Relaxed crystal structures

Mg3Ag8In5 (Pm-3m), no spin, relaxed in r2SCAN:
{"group": "Pm-3m", "cell": {"a": 6.739}, "sites": [["In", "1a", 0, 0, 0], ["Mg", "3c", 0, 0.5, 0.5], ["In", "1b", 0.5, 0.5, 0.5], ["In", "3d", 0.5, 0, 0], ["Ag", "8g", 0.2551, 0.2551, 0.2551]]}

Mg3Ag8Ga5 (Pm-3m), relaxed in r2SCAN:
{"group": "Pm-3m", "cell": {"a": 6.487}, "sites": [["Ga", "1a", 0, 0, 0], ["Mg", "3c", 0, 0.5, 0.5], ["Ga", "1b", 0.5, 0.5, 0.5], ["Ga", "3d", 0.5, 0, 0], ["Ag", "8g", 0.2497, 0.2497, 0.2497]]}

MgAg3Al2 (P-3m1), no spin, relaxed in r2SCAN:
{"group": "P-3m1", "cell": {"a": 4.53, "c": 5.595}, "sites": [["Mg", "1a", 0, 0, 0], ["Ag", "1b", 0, 0, 0.5], ["Ag", "2d", "1/3", "2/3", 0.1841], ["Al", "2d", "1/3", "2/3", 0.6766]]}

MgAg4Al3 (Im-3m), relaxed in r2SCAN:
{"group": "Im-3m", "cell": {"a": 6.406}, "sites": [["Mg", "2a", 0, 0, 0], ["Al", "6b", 0, 0.5, 0.5], ["Ag", "8c", 0.25, 0.25, 0.25]]}

Mg3Ag8Ga5 (I4/mmm), no spin, relaxed in r2SCAN:
{"group": "I4/mmm", "cell": {"a": 6.448, "c": 13.122}, "sites": [["Ga", "2a", 0, 0, 0], ["Mg", "2b", 0, 0, 0.5], ["Mg", "4d", 0, 0.5, 0.25], ["Ga", "4c", 0, 0.5, 0], ["Ga", "4e", 0, 0, 0.2568], ["Ag", "16m", 0.2451, 0.2451, 0.1248]]}

Mg2Ag5Ga3 (I4/m), relaxed in r2SCAN:
{"group": "I4/m", "cell": {"a": 10.396, "c": 6.32}, "sites": [["Ga", "2a", 0, 0, 0], ["Mg", "8h", 0.3971, 0.2012, 0], ["Ga", "2b", 0, 0, 0.5], ["Ga", "8h", 0.3947, 0.1941, 0.5], ["Ag", "16i", 0.1973, 0.0958, 0.2448], ["Ag", "4d", 0, 0.5, 0.25]]}

MgAg3Ga2 (Immm), no spin, relaxed in r2SCAN:
{"group": "Immm", "cell": {"a": 4.348, "b": 13.103, "c": 7.258}, "sites": [["Ga", "2a", 0, 0, 0], ["Mg", "4g", 0, 0.3446, 0], ["Ga", "2c", 0.5, 0.5, 0], ["Ga", "4h", 0, 0.3198, 0.5], ["Ag", "4j", 0.5, 0, 0.2244], ["Ag", "8l", 0, 0.1668, 0.2366]]}

Mg3Ag8Ga5 (Cmmm), relaxed in r2SCAN:
{"group": "Cmmm", "cell": {"a": 13.071, "b": 9.173, "c": 4.566}, "sites": [["Ga", "2a", 0, 0, 0], ["Mg", "2b", 0.5, 0, 0], ["Mg", "4f", 0.25, 0.25, 0.5], ["Ga", "4g", 0.2544, 0, 0], ["Ga", "4j", 0, 0.2604, 0.5], ["Ag", "8p", 0.1238, 0.2442, 0], ["Ag", "4h", 0.1217, 0, 0.5], ["Ag", "4h", 0.372, 0, 0.5]]}

MgAg3Al2 (Immm), relaxed in r2SCAN:
{"group": "Immm", "cell": {"a": 4.55, "b": 13.701, "c": 6.389}, "sites": [["Al", "2a", 0, 0, 0], ["Mg", "4g", 0, 0.3338, 0], ["Al", "2c", 0.5, 0.5, 0], ["Al", "4h", 0, 0.3286, 0.5], ["Ag", "4j", 0.5, 0, 0.2399], ["Ag", "8l", 0, 0.1623, 0.2444]]}
